Relaxed structures from a DFT study of Me-amd adsorbed on Si-terminated CoSi2(111)

They can include metastable forms and reference structures, such as a clean host or a free molecule. Learned potentials proposed many of the starting structures, and made any amorphous part.

A slab (C4Co36H9N2Si72), relaxed in rev-vdW-DF2 with the first 54 atoms held:
123
Lattice="11.3475 0 0 -5.6737 9.8272 0 0 0 27.5" pbc="T T F"
Si 0 2.184 6
Si 3.783 2.184 6
Si 7.565 2.184 6
Si -1.891 5.46 6
Si 1.891 5.46 6
Si 5.674 5.46 6
Si -3.782 8.735 6
Si 0 8.735 6
Si 3.783 8.735 6
Co 1.891 1.092 6.772
Co 5.674 1.092 6.772
Co 9.456 1.092 6.772
Co 0 4.368 6.772
Co 3.783 4.368 6.772
Co 7.565 4.368 6.772
Co -1.891 7.643 6.772
Co 1.891 7.643 6.772
Co 5.674 7.643 6.772
Si 0 0 7.544
Si 3.783 0 7.544
Si 7.565 0 7.544
Si -1.891 3.276 7.544
Si 1.891 3.276 7.544
Si 5.674 3.276 7.544
Si -3.783 6.552 7.544
Si 0 6.552 7.544
Si 3.783 6.552 7.544
Si 1.891 1.092 9.088
Si 5.674 1.092 9.088
Si 9.456 1.092 9.088
Si 0 4.368 9.088
Si 3.783 4.368 9.088
Si 7.565 4.368 9.088
Si -1.891 7.643 9.088
Si 1.891 7.643 9.088
Si 5.674 7.643 9.088
Co 0 0 9.861
Co 3.783 0 9.861
Co 7.565 0 9.861
Co -1.891 3.276 9.861
Co 1.891 3.276 9.861
Co 5.674 3.276 9.861
Co -3.783 6.552 9.861
Co 0 6.552 9.861
Co 3.783 6.552 9.861
Si 0 2.184 10.633
Si 3.783 2.184 10.633
Si 7.565 2.184 10.633
Si -1.891 5.46 10.633
Si 1.891 5.46 10.633
Si 5.674 5.46 10.633
Si -3.782 8.735 10.633
Si 0 8.735 10.633
Si 3.783 8.735 10.633
Si -1.86 3.279 12.191
Si 1.915 3.263 12.188
Si 5.705 3.263 12.185
Si -3.749 6.546 12.187
Si 0.028 6.54 12.187
Si 3.81 6.539 12.188
Si -5.641 9.804 12.196
Si -1.862 9.807 12.194
Si 1.913 9.796 12.192
Co 0.021 2.171 12.935
Co 3.809 2.175 12.927
Co 7.597 2.16 12.923
Co 1.915 5.448 12.931
Co 5.701 5.454 12.936
Co 3.808 8.714 12.938
Co -1.859 5.472 12.966
Co -3.747 8.721 12.96
Co 0.017 8.712 12.954
Si 1.911 1.085 13.702
Si 5.693 1.079 13.695
Si 9.48 1.072 13.703
Si 0.022 4.359 13.706
Si 3.803 4.36 13.698
Si 7.588 4.357 13.659
Si 1.909 7.626 13.726
Si 5.701 7.631 13.722
Si -1.872 7.643 13.786
Si 0.007 2.182 15.246
Si 3.795 2.191 15.229
Si 7.587 2.154 15.229
Si 1.934 5.427 15.228
Si 5.671 5.443 15.254
Si -1.879 5.479 15.277
Si -3.756 8.727 15.278
Si 0.025 8.71 15.261
Si 3.801 8.699 15.251
Co 7.568 4.339 15.926
Co 1.885 1.096 16.006
Co 5.695 1.072 15.995
Co 9.477 1.063 16.007
Co 0.002 4.372 16.015
Co 3.794 4.353 16.012
Co 1.893 7.609 16.043
Co 5.7 7.619 16.034
Co -1.871 7.677 16.171
Si 3.771 0.103 16.629
Si 9.454 3.249 16.636
Si 1.888 3.274 16.687
Si 5.684 3.252 16.653
Si 0.063 6.484 16.73
Si 3.796 6.541 16.711
Si 7.566 6.53 16.691
Si 1.92 9.82 16.661
Si 5.677 9.812 16.691
N -1.173 7.173 18.049
N -3.232 6.127 18.45
H 0.118 8.817 18.36
C -1.986 6.312 18.81
H 6.191 5.443 18.884
C -0.56 8.187 18.95
C 7.2 5.37 19.312
H 7.48 4.308 19.36
H -1.35 8.818 19.388
H 0.03 7.716 19.75
H -1.715 4.552 19.979
C -1.413 5.611 20.003
H -0.319 5.656 19.992
H 7.196 5.801 20.324
H -1.779 6.038 20.951

A slab (C4Co36H9N2Si72), relaxed in rev-vdW-DF2 with the first 54 atoms held:
123
Lattice="11.3475 0 0 -5.6737 9.8272 0 0 0 27.5" pbc="T T F"
Si 0 2.184 6
Si 3.783 2.184 6
Si 7.565 2.184 6
Si -1.891 5.46 6
Si 1.891 5.46 6
Si 5.674 5.46 6
Si -3.782 8.735 6
Si 0 8.735 6
Si 3.783 8.735 6
Co 1.891 1.092 6.772
Co 5.674 1.092 6.772
Co 9.456 1.092 6.772
Co 0 4.368 6.772
Co 3.783 4.368 6.772
Co 7.565 4.368 6.772
Co -1.891 7.643 6.772
Co 1.891 7.643 6.772
Co 5.674 7.643 6.772
Si 0 0 7.544
Si 3.783 0 7.544
Si 7.565 0 7.544
Si -1.891 3.276 7.544
Si 1.891 3.276 7.544
Si 5.674 3.276 7.544
Si -3.783 6.552 7.544
Si 0 6.552 7.544
Si 3.783 6.552 7.544
Si 1.891 1.092 9.088
Si 5.674 1.092 9.088
Si 9.456 1.092 9.088
Si 0 4.368 9.088
Si 3.783 4.368 9.088
Si 7.565 4.368 9.088
Si -1.891 7.643 9.088
Si 1.891 7.643 9.088
Si 5.674 7.643 9.088
Co 0 0 9.861
Co 3.783 0 9.861
Co 7.565 0 9.861
Co -1.891 3.276 9.861
Co 1.891 3.276 9.861
Co 5.674 3.276 9.861
Co -3.783 6.552 9.861
Co 0 6.552 9.861
Co 3.783 6.552 9.861
Si 0 2.184 10.633
Si 3.783 2.184 10.633
Si 7.565 2.184 10.633
Si -1.891 5.46 10.633
Si 1.891 5.46 10.633
Si 5.674 5.46 10.633
Si -3.782 8.735 10.633
Si 0 8.735 10.633
Si 3.783 8.735 10.633
Si -1.846 3.247 12.196
Si 1.915 3.249 12.184
Si 5.681 3.246 12.195
Si 0.028 6.531 12.183
Si 3.811 6.532 12.184
Si -3.753 6.565 12.192
Si -5.644 9.815 12.191
Si -1.865 9.812 12.19
Si 1.92 9.811 12.187
Co 7.59 2.168 12.933
Co -1.871 5.447 12.919
Co 1.918 5.438 12.933
Co 5.707 5.447 12.92
Co 0.027 8.716 12.924
Co 3.807 8.717 12.925
Co 0.046 2.148 12.983
Co 3.781 2.147 12.98
Co -3.758 8.759 12.971
Si 5.694 1.076 13.703
Si 9.474 1.075 13.706
Si 0.022 4.354 13.676
Si 3.804 4.353 13.675
Si 7.585 4.354 13.689
Si -1.871 7.634 13.698
Si 1.912 7.628 13.692
Si 5.694 7.633 13.699
Si 1.91 1.086 13.845
Si 7.583 2.169 15.247
Si -1.881 5.454 15.225
Si 1.908 5.47 15.249
Si 5.7 5.453 15.224
Si 0.039 8.712 15.218
Si 3.778 8.711 15.221
Si 0.047 2.167 15.314
Si 3.77 2.167 15.311
Si -3.765 8.751 15.285
Co 5.689 1.086 16.006
Co 9.471 1.085 16.01
Co 0.007 4.372 15.951
Co 3.807 4.372 15.95
Co 7.582 4.357 15.993
Co -1.882 7.634 15.999
Co 1.907 7.642 16.003
Co 5.697 7.634 16.001
Co 1.908 1.074 16.359
Si -1.769 9.763 16.648
Si 5.576 9.764 16.65
Si -1.883 3.288 16.657
Si 1.902 3.347 16.713
Si 5.689 3.288 16.653
Si 3.803 6.55 16.665
Si 7.577 6.518 16.661
Si 0.003 6.551 16.664
Si 1.901 9.822 16.688
N 1.903 1.008 18.375
H -3.76 8.728 18.391
N 1.905 3.309 18.519
H 1.91 5.395 18.565
C 1.903 2.105 19.123
C -3.768 9.561 19.102
C 1.903 4.558 19.276
H -4.668 9.451 19.731
H -2.875 9.461 19.742
H 2.801 4.65 19.906
H 0.997 4.655 19.895
C 1.906 2.014 20.624
H 1.04 1.434 20.976
H 2.808 1.489 20.972
H 1.877 2.998 21.097

A slab (C4Co36H9N2Si72), relaxed in rev-vdW-DF2 with the first 54 atoms held:
123
Lattice="11.3475 0 0 -5.6737 9.8272 0 0 0 27.5" pbc="T T F"
Si 0 2.184 6
Si 3.783 2.184 6
Si 7.565 2.184 6
Si -1.891 5.46 6
Si 1.891 5.46 6
Si 5.674 5.46 6
Si -3.782 8.735 6
Si 0 8.735 6
Si 3.783 8.735 6
Co 1.891 1.092 6.772
Co 5.674 1.092 6.772
Co 9.456 1.092 6.772
Co 0 4.368 6.772
Co 3.783 4.368 6.772
Co 7.565 4.368 6.772
Co -1.891 7.643 6.772
Co 1.891 7.643 6.772
Co 5.674 7.643 6.772
Si 0 0 7.544
Si 3.783 0 7.544
Si 7.565 0 7.544
Si -1.891 3.276 7.544
Si 1.891 3.276 7.544
Si 5.674 3.276 7.544
Si -3.783 6.552 7.544
Si 0 6.552 7.544
Si 3.783 6.552 7.544
Si 1.891 1.092 9.088
Si 5.674 1.092 9.088
Si 9.456 1.092 9.088
Si 0 4.368 9.088
Si 3.783 4.368 9.088
Si 7.565 4.368 9.088
Si -1.891 7.643 9.088
Si 1.891 7.643 9.088
Si 5.674 7.643 9.088
Co 0 0 9.861
Co 3.783 0 9.861
Co 7.565 0 9.861
Co -1.891 3.276 9.861
Co 1.891 3.276 9.861
Co 5.674 3.276 9.861
Co -3.783 6.552 9.861
Co 0 6.552 9.861
Co 3.783 6.552 9.861
Si 0 2.184 10.633
Si 3.783 2.184 10.633
Si 7.565 2.184 10.633
Si -1.891 5.46 10.633
Si 1.891 5.46 10.633
Si 5.674 5.46 10.633
Si -3.782 8.735 10.633
Si 0 8.735 10.633
Si 3.783 8.735 10.633
Si -1.854 3.263 12.189
Si 1.913 3.276 12.191
Si 5.697 3.276 12.171
Si -3.752 6.534 12.196
Si 0.041 6.519 12.192
Si 3.814 6.536 12.197
Si -5.647 9.81 12.196
Si -1.871 9.804 12.185
Si 1.928 9.799 12.173
Co 0.027 2.174 12.943
Co 3.791 2.182 12.93
Co 7.599 2.175 12.927
Co -1.858 5.444 12.942
Co 0.028 8.696 12.933
Co 5.7 5.449 12.956
Co 1.929 5.451 12.959
Co -3.759 8.72 12.956
Co 3.809 8.718 12.956
Si 5.699 1.083 13.548
Si 1.905 1.083 13.708
Si 9.476 1.081 13.687
Si 0.03 4.36 13.722
Si 3.812 4.356 13.737
Si 7.587 4.354 13.688
Si -1.874 7.623 13.711
Si 1.916 7.638 13.739
Si 5.691 7.629 13.726
Si 3.749 2.191 15.25
Si 7.57 2.162 15.243
Si 0.017 2.182 15.258
Si -1.862 5.435 15.259
Si 5.696 5.448 15.281
Si 1.944 5.464 15.281
Si -3.775 8.712 15.275
Si 0.011 8.663 15.252
Si 3.805 8.722 15.283
Co 5.614 1.034 15.758
Co 1.884 1.082 16.019
Co 9.457 1.081 15.976
Co 7.576 4.341 15.977
Co 0.046 4.37 16.027
Co -1.885 7.604 16.025
Co 5.687 7.628 16.038
Co 3.85 4.332 16.063
Co 1.915 7.682 16.064
Si -1.864 3.274 16.645
Si -1.888 9.811 16.607
Si 11.34 0.004 16.688
Si 7.46 0.125 16.72
Si 5.747 3.094 16.721
Si 1.918 3.271 16.713
Si 0.026 6.55 16.711
Si 3.78 6.532 16.712
Si 7.576 6.517 16.69
N 7.29 0.615 18.515
N 6.079 2.695 18.516
H 5.423 4.674 18.718
H 3.019 8.898 18.713
C 6.641 1.629 19.126
C 5.614 3.81 19.369
C 2.361 9.489 19.365
H 4.667 3.571 19.878
H 1.688 8.782 19.876
H 8.662 0.184 20.101
H 6.377 4.099 20.105
C 6.567 1.585 20.634
H 6.557 0.553 20.998
H 5.663 2.081 20.998
H 7.435 2.093 21.087

A slab (C4Co36H9N2Si72), relaxed in rev-vdW-DF2 with the first 54 atoms held:
123
Lattice="11.3475 0 0 -5.6737 9.8272 0 0 0 27.5" pbc="T T F"
Si 0 2.184 6
Si 3.783 2.184 6
Si 7.565 2.184 6
Si -1.891 5.46 6
Si 1.891 5.46 6
Si 5.674 5.46 6
Si -3.782 8.735 6
Si 0 8.735 6
Si 3.783 8.735 6
Co 1.891 1.092 6.772
Co 5.674 1.092 6.772
Co 9.456 1.092 6.772
Co 0 4.368 6.772
Co 3.783 4.368 6.772
Co 7.565 4.368 6.772
Co -1.891 7.643 6.772
Co 1.891 7.643 6.772
Co 5.674 7.643 6.772
Si 0 0 7.544
Si 3.783 0 7.544
Si 7.565 0 7.544
Si -1.891 3.276 7.544
Si 1.891 3.276 7.544
Si 5.674 3.276 7.544
Si -3.783 6.552 7.544
Si 0 6.552 7.544
Si 3.783 6.552 7.544
Si 1.891 1.092 9.088
Si 5.674 1.092 9.088
Si 9.456 1.092 9.088
Si 0 4.368 9.088
Si 3.783 4.368 9.088
Si 7.565 4.368 9.088
Si -1.891 7.643 9.088
Si 1.891 7.643 9.088
Si 5.674 7.643 9.088
Co 0 0 9.861
Co 3.783 0 9.861
Co 7.565 0 9.861
Co -1.891 3.276 9.861
Co 1.891 3.276 9.861
Co 5.674 3.276 9.861
Co -3.783 6.552 9.861
Co 0 6.552 9.861
Co 3.783 6.552 9.861
Si 0 2.184 10.633
Si 3.783 2.184 10.633
Si 7.565 2.184 10.633
Si -1.891 5.46 10.633
Si 1.891 5.46 10.633
Si 5.674 5.46 10.633
Si -3.782 8.735 10.633
Si 0 8.735 10.633
Si 3.783 8.735 10.633
Si 7.586 0 12.19
Si 5.715 3.243 12.191
Si -1.859 3.261 12.197
Si 1.921 3.258 12.195
Si -3.747 6.524 12.173
Si 0.027 6.535 12.195
Si 3.804 6.529 12.185
Si -5.651 9.826 12.172
Si -1.857 9.814 12.189
Co 3.814 2.167 12.942
Co 5.701 5.42 12.932
Co -3.751 8.725 12.93
Co 0.026 8.725 12.942
Co 3.791 8.734 12.929
Co 0.027 2.172 12.956
Co 7.604 2.177 12.957
Co -1.865 5.444 12.957
Co 1.915 5.445 12.955
Si 5.697 7.633 13.559
Si 1.913 1.078 13.689
Si 5.704 1.085 13.718
Si 9.487 1.079 13.736
Si 3.799 4.348 13.71
Si 0.017 4.354 13.723
Si 7.59 4.363 13.738
Si -1.872 7.634 13.687
Si 1.905 7.635 13.707
Si 5.681 5.389 15.249
Si -3.781 8.712 15.245
Si 3.749 8.74 15.248
Si 0.024 2.172 15.281
Si 3.813 2.162 15.258
Si 7.62 2.191 15.278
Si -1.869 5.449 15.283
Si 1.899 5.437 15.274
Si 0.019 8.735 15.257
Co 5.612 7.584 15.774
Co 1.904 1.064 15.98
Co 5.724 1.097 16.022
Co 3.788 4.329 16.023
Co 0.013 4.353 16.033
Co -1.889 7.636 15.976
Co 1.883 7.633 16.018
Co 9.525 1.056 16.062
Co 7.588 4.41 16.064
Si 3.82 0.004 16.635
Si 3.783 6.534 16.613
Si 1.901 3.243 16.689
Si 5.7 3.275 16.708
Si 9.454 3.257 16.707
Si -0.007 6.555 16.686
Si 7.46 6.675 16.719
Si 5.745 9.647 16.721
Si 1.919 9.823 16.71
N -3.977 7.211 18.511
N -5.21 9.283 18.516
H 10.533 1.09 18.775
H 8.236 5.324 18.76
C -4.467 8.321 19.106
C -0.077 0.534 19.371
C -3.26 6.235 19.357
H 0.708 1.243 19.681
H -2.267 6.605 19.658
H 7.502 5.962 20.246
H 10.755 0.13 20.253
C -4.131 8.514 20.567
H -3.153 8.087 20.805
H -4.107 9.573 20.834
H 6.47 8.02 21.212
